Relaxed crystal structures

Sr2Nb2O7 (P21), relaxed in r2SCAN:
{"group": "P2_1", "cell": {"a": 7.89, "b": 5.724, "c": 13.603, "beta": 98.34}, "sites": [["Sr", "2a", 0.1445, 0.985, 0.0767], ["Sr", "2a", 0.2258, 0.4037, 0.4015], ["Sr", "2a", 0.2776, 0.9035, 0.6083], ["Sr", "2a", 0.3535, 0.4446, 0.9025], ["Nb", "2a", 0.0313, 0.4093, 0.6155], ["Nb", "2a", 0.0792, 0.9368, 0.8222], ["Nb", "2a", 0.4162, 0.4383, 0.1758], ["Nb", "2a", 0.4737, 0.9082, 0.3833], ["O", "2a", 0.0334, 0.1093, 0.6862], ["O", "2a", 0.0241, 0.655, 0.5136], ["O", "2a", 0.0849, 0.1945, 0.9023], ["O", "2a", 0.0861, 0.6168, 0.7185], ["O", "2a", 0.1191, 0.7201, 0.9244], ["O", "2a", 0.175, 0.3677, 0.1996], ["O", "2a", 0.2245, 0.9281, 0.3977], ["O", "2a", 0.2731, 0.3458, 0.5933], ["O", "2a", 0.3261, 0.9529, 0.8027], ["O", "2a", 0.3831, 0.7049, 0.105], ["O", "2a", 0.404, 0.2295, 0.0692], ["O", "2a", 0.4412, 0.6057, 0.3152], ["O", "2a", 0.4832, 0.6558, 0.5154], ["O", "2a", 0.5233, 0.6109, 0.7214]]}

Ca2Ta2O7 (P21), relaxed in r2SCAN:
{"group": "P2_1", "cell": {"a": 7.678, "b": 5.482, "c": 13.491, "beta": 98.25}, "sites": [["Ca", "2a", 0.1391, 0, 0.0649], ["Ca", "2a", 0.2279, 0.4387, 0.4096], ["Ca", "2a", 0.2825, 0.9237, 0.6229], ["Ca", "2a", 0.3601, 0.4316, 0.9073], ["Ta", "2a", 0.0302, 0.4349, 0.6124], ["Ta", "2a", 0.079, 0.9433, 0.8214], ["Ta", "2a", 0.414, 0.4483, 0.1771], ["Ta", "2a", 0.4739, 0.9347, 0.3864], ["O", "2a", 0.0172, 0.1275, 0.6825], ["O", "2a", 0.0487, 0.7142, 0.5171], ["O", "2a", 0.0753, 0.2111, 0.9057], ["O", "2a", 0.1107, 0.6427, 0.7187], ["O", "2a", 0.1337, 0.7209, 0.9249], ["O", "2a", 0.1737, 0.3513, 0.1982], ["O", "2a", 0.2234, 1.0064, 0.3932], ["O", "2a", 0.2712, 0.3421, 0.5854], ["O", "2a", 0.3264, 0.0172, 0.801], ["O", "2a", 0.3686, 0.7379, 0.1126], ["O", "2a", 0.4128, 0.2416, 0.0654], ["O", "2a", 0.428, 0.6216, 0.3204], ["O", "2a", 0.4607, 0.7135, 0.5184], ["O", "2a", 0.5001, 0.6374, 0.7217]]}

Ca2Nb2O7 (Cc), relaxed in r2SCAN:
{"group": "Ia", "cell": {"a": 7.389, "b": 10.442, "c": 7.384, "beta": 89.95}, "sites": [["Ca", "4a", 0.002, 0.5043, 0.012], ["Ca", "4a", 0.2587, 0.7508, 0.2587], ["Nb", "4a", 0.013, -0.0127, 0.0084], ["Nb", "4a", 0.2417, 0.2472, 0.2679], ["O", "4a", 0.2564, 0.6249, 0.0095], ["O", "4a", 0.2561, 0.3177, 0.0109], ["O", "4a", 0.2589, 0.932, 0.0092], ["O", "4a", 0.0628, 0.124, 0.2011], ["O", "4a", 0.4486, 0.1259, 0.2027], ["O", "4a", 0.0629, 0.1243, 0.8176], ["O", "4a", 0.4489, 0.1263, 0.8156]]}

Ca2Nb2O7 (Pna21), relaxed in r2SCAN:
{"group": "Pna2_1", "cell": {"a": 7.38, "b": 10.445, "c": 7.39}, "sites": [["Ca", "4a", 0.7505, 0.2499, 0.003], ["Ca", "4a", 0.0001, 0.4955, 0.2598], ["Nb", "4a", 0.7561, 0.7487, 0.0202], ["Nb", "4a", 0, 0.0129, 0.2488], ["O", "4a", 0.0003, 0.3751, 0.0053], ["O", "4a", 0, 0.0679, 0.0027], ["O", "4a", 1.0007, 0.6827, 0.0053], ["O", "4a", 0.8079, 0.876, 0.199], ["O", "4a", 0.1915, 0.8758, 0.1988], ["O", "4a", 0.8061, 0.874, 0.8128], ["O", "4a", 0.1935, 0.8738, 0.8128]]}

Ca2Nb2O7 (Cc), relaxed in r2SCAN:
{"group": "Cc", "cell": {"a": 12.787, "b": 7.384, "c": 14.777, "beta": 125.27}, "sites": [["Ca", "4a", 0.5, -0.0002, 0.25], ["Ca", "4a", 0.5055, 0.0001, 0.0037], ["Ca", "4a", 0.7523, 0.2496, -0.0018], ["Ca", "4a", 0.7531, 0.7513, -0.0001], ["Nb", "4a", 0.0139, -0.0002, 0.0029], ["Nb", "4a", 0.2623, 0.2448, 0.2561], ["Nb", "4a", 0.2486, 0.7409, 0.2561], ["Nb", "4a", 0.9971, 0.0135, 0.2426], ["O", "4a", 0.3768, 0, 0.0625], ["O", "4a", 0.6267, -0.0001, 0.4374], ["O", "4a", 0.127, 0.1933, 0.2835], ["O", "4a", 0.1255, 0.8081, 0.2838], ["O", "4a", 0.3192, -0.0017, 0.2837], ["O", "4a", 0.1279, 0.1932, 0.0918], ["O", "4a", 0.1275, 0.8062, 0.0919], ["O", "4a", 0.9335, 0.0007, 0.0898], ["O", "4a", 0.8755, 0.194, 0.2159], ["O", "4a", 0.8773, 0.8081, 0.2162], ["O", "4a", 0.6836, -0.0017, 0.2163], ["O", "4a", 0.8772, 0.1917, 0.4097], ["O", "4a", 0.8778, 0.8078, 0.4097], ["O", "4a", 0.0696, 0.0006, 0.4078]]}

Ca2Nb2O7 (Cc), relaxed in r2SCAN:
{"group": "Cc", "cell": {"a": 12.697, "b": 7.496, "c": 7.33, "beta": 124.92}, "sites": [["Ca", "4a", 0, 0.0314, 0], ["Ca", "4a", 0.2386, 0.2653, 0.9771], ["Nb", "4a", 0.2486, 0.2478, 0.4819], ["Nb", "4a", 0.4963, 0.0148, 0.9972], ["O", "4a", 0.015, 0.412, 0.7622], ["O", "4a", 0.1318, 0.3128, 0.176], ["O", "4a", 0.1349, 0.3232, 0.5756], ["O", "4a", 0.1605, 0.016, 0.4072], ["O", "4a", 0.3488, 0.4757, 0.596], ["O", "4a", 0.3644, 0.1786, 0.8184], ["O", "4a", 0.3728, 0.186, 0.4088]]}

Ba2Nb2O7 (Ima2), relaxed in PBEsol:
{"group": "Ima2", "cell": {"a": 10.719, "b": 7.919, "c": 7.652}, "sites": [["Ba", "4a", 0, 0, 0], ["Ba", "4b", 0.25, 0.2189, 0.2661], ["Nb", "4a", 0, 0, 0.4919], ["Nb", "4b", 0.25, 0.7303, 0.2676], ["O", "4b", 0.25, 0.6598, 0.5058], ["O", "8c", 0.0908, 0.2093, 0.5175], ["O", "8c", 0.1189, 0.5763, 0.8163], ["O", "8c", 0.118, 0.5865, 0.1978]]}

Sr2Nb2O7 (Ima2), relaxed in r2SCAN:
{"group": "Ima2", "cell": {"a": 10.557, "b": 7.712, "c": 7.505}, "sites": [["Sr", "4a", 0, 0, 0], ["Sr", "4b", 0.25, 0.2233, 0.2589], ["Nb", "4a", 0, 0, 0.4903], ["Nb", "4b", 0.25, 0.7316, 0.2643], ["O", "4b", 0.25, 0.659, 0.5064], ["O", "8c", 0.0929, 0.2189, 0.5093], ["O", "8c", 0.1164, 0.5785, 0.201], ["O", "8c", 0.1195, 0.5715, 0.8069]]}

Ca2Nb2O7 (Cc), relaxed in HSE06:
{"group": "Ia", "cell": {"a": 7.377, "b": 10.426, "c": 7.372, "beta": 89.96}, "sites": [["Ca", "4a", 0.002, 0.5048, 0.012], ["Ca", "4a", 0.2591, 0.7508, 0.2584], ["Nb", "4a", 0.0133, -0.0136, 0.0086], ["Nb", "4a", 0.2409, 0.2473, 0.2686], ["O", "4a", 0.2568, 0.6249, 0.0092], ["O", "4a", 0.2568, 0.3167, 0.0102], ["O", "4a", 0.2588, 0.9331, 0.0089], ["O", "4a", 0.0644, 0.1243, 0.1998], ["O", "4a", 0.4484, 0.1258, 0.2013], ["O", "4a", 0.0644, 0.1245, 0.8181], ["O", "4a", 0.4485, 0.126, 0.8165]]}
